Relaxed structures: P63mc ZnO(11-20) on Cmce Bi2TeO6(010)

1 cell of ZnO(11-20) on 1 of Bi2TeO6(010), with [0001] along [100]; the film is strained by +3.1% and −4.0% in the plane and +0.9% along its normal. The learned potential PET-MAD placed the film on the substrate, for up to three pairs of terminations. DFT then relaxed up to 6 Å on each side of the interface, with the rest of the substrate held and the rest of the film rigid, and the same atoms of each slab alone.

The interface (12 Bi, 64 O, 6 Te and 28 Zn atoms), relaxed in r2SCAN+rVV10:
110
Lattice="5.362 0 0 0 5.3732 0 0 0 60.48" pbc="T T F"
O 1.271 0.973 6.739
O 3.954 1.718 6.737
Bi 2.907 0.309 7.788
Bi 0.225 2.377 7.796
O 5.21 0.562 9.061
O 2.529 2.119 9.064
O 4.227 3.772 10.38
O 1.545 4.286 10.379
Te 5.325 0.004 10.87
Te 2.643 2.679 10.871
O 3.744 1.099 11.337
O 1.063 1.587 11.334
O 2.681 3.08 12.707
O 0 4.98 12.707
Bi 0 2.739 13.722
Bi 2.681 5.321 13.722
O 1.341 1.343 15.027
O 4.021 1.343 15.027
O 1.341 4.03 14.989
O 4.021 4.03 14.989
Bi 0 0.052 16.295
Bi 2.681 2.635 16.295
O 2.681 0.393 17.309
O 0 2.293 17.309
O 1.341 4.03 18.689
O 4.021 4.03 18.689
Te 2.681 0 19.131
Te 0 2.687 19.131
O 1.341 1.343 19.573
O 4.021 1.343 19.573
O 0 3.08 20.953
O 2.681 4.98 20.953
Bi 2.681 2.739 21.967
Bi 0 5.321 21.967
O 1.341 4.03 23.235
O 4.021 4.03 23.235
O 1.341 1.343 23.273
O 4.021 1.343 23.273
Bi 2.681 0.052 24.541
Bi 0 2.635 24.541
O 0 0.393 25.555
O 2.681 2.293 25.555
O 1.08 3.8 26.927
O 3.761 4.262 26.926
Te 2.652 2.695 27.381
Te 5.333 5.366 27.382
O 1.535 1.1 27.858
O 4.217 1.588 27.858
O 2.54 3.233 29.174
O 5.222 4.829 29.175
Bi 0.437 2.866 30.424
Bi 3.118 5.197 30.423
O 4.003 3.527 31.371
O 1.322 4.536 31.371
O 3.755 0.584 32.515
O 1.074 2.106 32.516
Zn 0.334 0.281 32.637
Zn 3.015 2.409 32.638
Zn 0.367 3.056 34.143
Zn 3.048 5.008 34.142
O 3.762 3.175 34.257
O 1.081 4.888 34.257
Zn 0.353 0.41 35.842
O 3.744 0.446 35.797
O 1.063 2.244 35.798
Zn 3.034 2.28 35.842
Zn 0.368 3.108 37.43
Zn 3.049 4.956 37.43
O 3.758 3.121 37.453
O 1.077 4.942 37.453
Zn 0.367 0.432 39.064
O 3.751 0.42 39.064
O 1.071 2.27 39.065
Zn 3.048 2.259 39.064
Zn 0.367 3.119 40.694
O 3.751 3.107 40.694
Zn 3.048 4.945 40.694
O 1.071 4.957 40.695
Zn 0.367 0.432 42.324
O 3.751 0.42 42.324
O 1.071 2.27 42.325
Zn 3.048 2.259 42.324
Zn 0.367 3.119 43.954
O 3.751 3.107 43.954
Zn 3.048 4.945 43.954
O 1.071 4.957 43.955
Zn 0.367 0.432 45.584
O 3.751 0.42 45.584
O 1.071 2.27 45.584
Zn 3.048 2.259 45.584
Zn 0.367 3.119 47.214
O 3.751 3.107 47.214
Zn 3.048 4.945 47.214
O 1.071 4.957 47.214
Zn 0.367 0.432 48.844
O 3.751 0.42 48.844
O 1.071 2.27 48.844
Zn 3.048 2.259 48.844
Zn 0.355 3.139 50.447
Zn 3.036 4.926 50.449
O 3.743 3.091 50.479
O 1.062 4.976 50.481
O 3.756 0.39 52.093
Zn 0.363 0.488 52.135
Zn 3.045 2.209 52.136
O 1.075 2.307 52.093
Zn 0.206 3.358 53.486
Zn 2.884 4.715 53.489
O 3.753 3.075 53.723
O 1.071 5.002 53.724

The strained slab of P63mc ZnO(11-20) alone (28 O and 28 Zn atoms), relaxed in r2SCAN+rVV10:
56
Lattice="5.362 0 0 0 5.3732 0 0 0 34.56" pbc="T T F"
O 3.76 0.386 6.699
O 1.079 2.314 6.698
Zn 0.212 0.67 6.936
Zn 2.892 2.027 6.933
O 3.763 3.076 8.331
Zn 0.371 3.174 8.287
Zn 3.052 4.894 8.285
O 1.082 4.993 8.329
O 3.751 0.401 9.942
O 1.069 2.29 9.941
Zn 0.363 0.453 9.976
Zn 3.043 2.237 9.974
Zn 0.371 3.121 11.576
O 3.758 3.103 11.581
Zn 3.052 4.939 11.574
O 1.077 4.958 11.581
Zn 0.368 0.43 13.202
O 3.752 0.418 13.202
O 1.071 2.268 13.203
Zn 3.049 2.256 13.202
Zn 0.368 3.116 14.832
O 3.752 3.104 14.832
Zn 3.049 4.943 14.832
O 1.071 4.954 14.832
Zn 0.368 0.43 16.462
O 3.752 0.418 16.462
O 1.071 2.268 16.462
Zn 3.049 2.256 16.462
Zn 0.368 3.116 18.092
O 3.752 3.104 18.092
Zn 3.049 4.943 18.092
O 1.071 4.954 18.092
Zn 0.368 0.43 19.722
O 3.752 0.418 19.722
O 1.071 2.268 19.722
Zn 3.049 2.256 19.722
Zn 0.368 3.116 21.352
O 3.752 3.104 21.352
Zn 3.049 4.943 21.352
O 1.071 4.954 21.352
Zn 0.368 0.43 22.982
O 3.752 0.418 22.982
O 1.071 2.268 22.982
Zn 3.049 2.256 22.982
Zn 0.356 3.137 24.585
O 3.744 3.088 24.617
Zn 3.037 4.924 24.587
O 1.063 4.974 24.618
O 3.756 0.388 26.231
O 1.076 2.305 26.231
Zn 0.364 0.486 26.272
Zn 3.046 2.207 26.274
Zn 0.207 3.356 27.624
Zn 2.885 4.713 27.627
O 3.754 3.072 27.861
O 1.072 4.999 27.862
